Relaxed structures: Fm-3m BaF2(111) on I4/mcm KInTe2(100)

4 cells of BaF2(111) on 1 of KInTe2(100), with [1-21] along [001]; the film is strained by −1.0% and −2.7% in the plane and +1.7% along its normal. The learned potential PET-MAD placed the film on the substrate, for up to three pairs of terminations. DFT then relaxed up to 6 Å on each side of the interface, with the rest of the substrate held and the rest of the film rigid, and the same atoms of each slab alone.

The interface (24 Ba, 48 F, 12 In, 12 K and 24 Te atoms), relaxed in r2SCAN+rVV10:
120
Lattice="7.3357 0 0 0 8.6211 0 0 0 60.48" pbc="T T F"
Te 7.334 1.601 6.972
Te 3.667 7.028 6.977
In 1.832 0.004 8.41
In 5.503 0.004 8.41
K 1.837 4.316 8.688
K 5.497 4.314 8.69
Te 3.667 1.516 9.951
Te 7.334 7.109 9.952
Te -0.001 2.77 11.342
Te 3.67 5.85 11.343
K 1.834 0 12.845
K 5.502 0 12.845
In 1.834 4.311 12.845
In 5.502 4.311 12.845
Te 3.668 2.788 14.368
Te 0 5.833 14.368
Te 0 1.523 15.633
Te 3.668 7.098 15.633
In 1.834 0 17.155
In 5.502 0 17.155
K 1.834 4.311 17.155
K 5.502 4.311 17.155
Te 3.668 1.523 18.678
Te 0 7.098 18.678
Te 0 2.788 19.943
Te 3.668 5.833 19.943
K 1.834 0 21.466
K 5.502 0 21.466
In 1.834 4.311 21.466
In 5.502 4.311 21.466
Te 3.668 2.788 22.989
Te 0 5.833 22.989
Te 0 1.523 24.254
Te 3.668 7.098 24.254
In 1.834 0 25.777
In 5.502 0 25.777
K 1.834 4.311 25.777
K 5.502 4.311 25.777
Te 3.662 1.512 27.308
Te 0.009 7.103 27.296
Te 0.026 2.694 28.548
Te 3.639 5.927 28.537
In 5.525 4.347 29.917
In 1.857 4.293 29.994
K 5.522 8.575 29.977
K 1.85 0.132 30.636
Te 3.754 2.873 31.488
Te 0.02 5.782 31.468
F 2.038 0.74 33.311
F 5.753 7.523 33.614
F 5.921 3.036 33.833
F 2.235 5.311 33.86
Ba 1.007 3.109 34.502
Ba 4.673 5.243 34.518
Ba 4.601 0.957 34.599
Ba 0.923 7.388 34.63
F 7.103 0.944 35.508
F 3.416 3.079 35.511
F 7.098 5.231 35.521
F 3.407 7.445 35.519
F 4.625 0.946 37.231
F 0.969 3.093 37.189
F 4.629 5.254 37.194
F 0.949 7.406 37.255
Ba 7.087 0.952 38.176
Ba 3.413 3.106 38.172
Ba 7.082 5.239 38.175
Ba 3.421 7.402 38.177
F 2.208 0.942 39.108
F 5.876 3.097 39.108
F 2.208 5.252 39.108
F 5.876 7.407 39.108
F 7.078 0.943 40.863
F 3.41 3.099 40.863
F 7.078 5.254 40.863
F 3.41 7.409 40.863
Ba 2.198 0.943 41.793
Ba 5.866 3.098 41.793
Ba 2.198 5.254 41.793
Ba 5.866 7.409 41.793
F 4.653 0.942 42.722
F 0.985 3.097 42.722
F 4.653 5.252 42.722
F 0.985 7.407 42.722
F 2.188 0.943 44.477
F 5.856 3.099 44.477
F 2.188 5.254 44.477
F 5.856 7.409 44.477
Ba 4.643 0.943 45.407
Ba 0.975 3.098 45.407
Ba 4.643 5.254 45.407
Ba 0.975 7.409 45.407
F 7.098 0.942 46.336
F 3.43 3.097 46.336
F 7.098 5.252 46.336
F 3.43 7.407 46.336
F 4.633 0.943 48.09
F 0.965 3.099 48.09
F 4.633 5.254 48.09
F 0.965 7.409 48.09
Ba 7.089 0.943 49.032
Ba 3.421 3.098 49.032
Ba 7.089 5.253 49.032
Ba 3.421 7.408 49.032
F 2.214 0.943 49.978
F 5.882 3.098 49.978
F 2.214 5.253 49.978
F 5.882 7.409 49.978
F 7.083 0.939 51.693
F 3.415 3.094 51.693
F 7.083 5.25 51.693
F 3.415 7.405 51.693
Ba 2.201 0.938 52.642
Ba 5.869 3.093 52.642
Ba 2.201 5.248 52.642
Ba 5.869 7.403 52.642
F 4.659 0.939 53.519
F 0.991 3.094 53.519
F 4.659 5.249 53.519
F 0.991 7.405 53.519

The strained slab of Fm-3m BaF2(111) alone (24 Ba and 48 F atoms), relaxed in r2SCAN+rVV10:
72
Lattice="7.3357 0 0 0 8.6211 0 0 0 33.6" pbc="T T F"
F 2.19 0.944 6.884
F 5.858 3.097 6.883
F 2.191 5.251 6.884
F 5.857 7.408 6.883
Ba 4.643 0.94 7.758
Ba 0.977 3.094 7.755
Ba 4.645 5.251 7.757
Ba 0.975 7.405 7.761
F 7.1 0.941 8.706
F 3.432 3.095 8.706
F 7.102 5.249 8.707
F 3.433 7.405 8.708
F 4.636 0.941 10.42
F 0.969 3.096 10.419
F 4.636 5.252 10.42
F 0.968 7.407 10.421
Ba 7.093 0.94 11.367
Ba 3.425 3.095 11.367
Ba 7.093 5.249 11.367
Ba 3.426 7.405 11.367
F 2.217 0.94 12.307
F 5.885 3.095 12.307
F 2.217 5.251 12.307
F 5.885 7.406 12.307
F 7.088 0.942 14.061
F 3.42 3.097 14.061
F 7.088 5.252 14.061
F 3.42 7.408 14.061
Ba 2.208 0.942 14.991
Ba 5.875 3.097 14.991
Ba 2.208 5.252 14.991
Ba 5.875 7.407 14.991
F 4.663 0.94 15.921
F 0.995 3.095 15.921
F 4.663 5.251 15.921
F 0.995 7.406 15.921
F 2.197 0.942 17.675
F 5.865 3.097 17.675
F 2.197 5.252 17.675
F 5.865 7.408 17.675
Ba 4.653 0.942 18.605
Ba 0.985 3.097 18.605
Ba 4.653 5.252 18.605
Ba 0.985 7.407 18.605
F 7.108 0.94 19.535
F 3.44 3.095 19.535
F 7.108 5.251 19.535
F 3.44 7.406 19.535
F 4.643 0.942 21.289
F 0.975 3.097 21.289
F 4.643 5.252 21.289
F 0.975 7.408 21.289
Ba 7.098 0.941 22.23
Ba 3.43 3.096 22.23
Ba 7.098 5.252 22.23
Ba 3.43 7.407 22.23
F 2.224 0.941 23.177
F 5.891 3.097 23.177
F 2.224 5.252 23.177
F 5.891 7.407 23.177
F 7.093 0.938 24.892
F 3.425 3.093 24.892
F 7.093 5.248 24.892
F 3.425 7.403 24.892
Ba 2.211 0.936 25.84
Ba 5.879 3.091 25.84
Ba 2.211 5.247 25.84
Ba 5.879 7.402 25.84
F 4.669 0.938 26.717
F 1.001 3.093 26.717
F 4.669 5.248 26.717
F 1.001 7.403 26.717
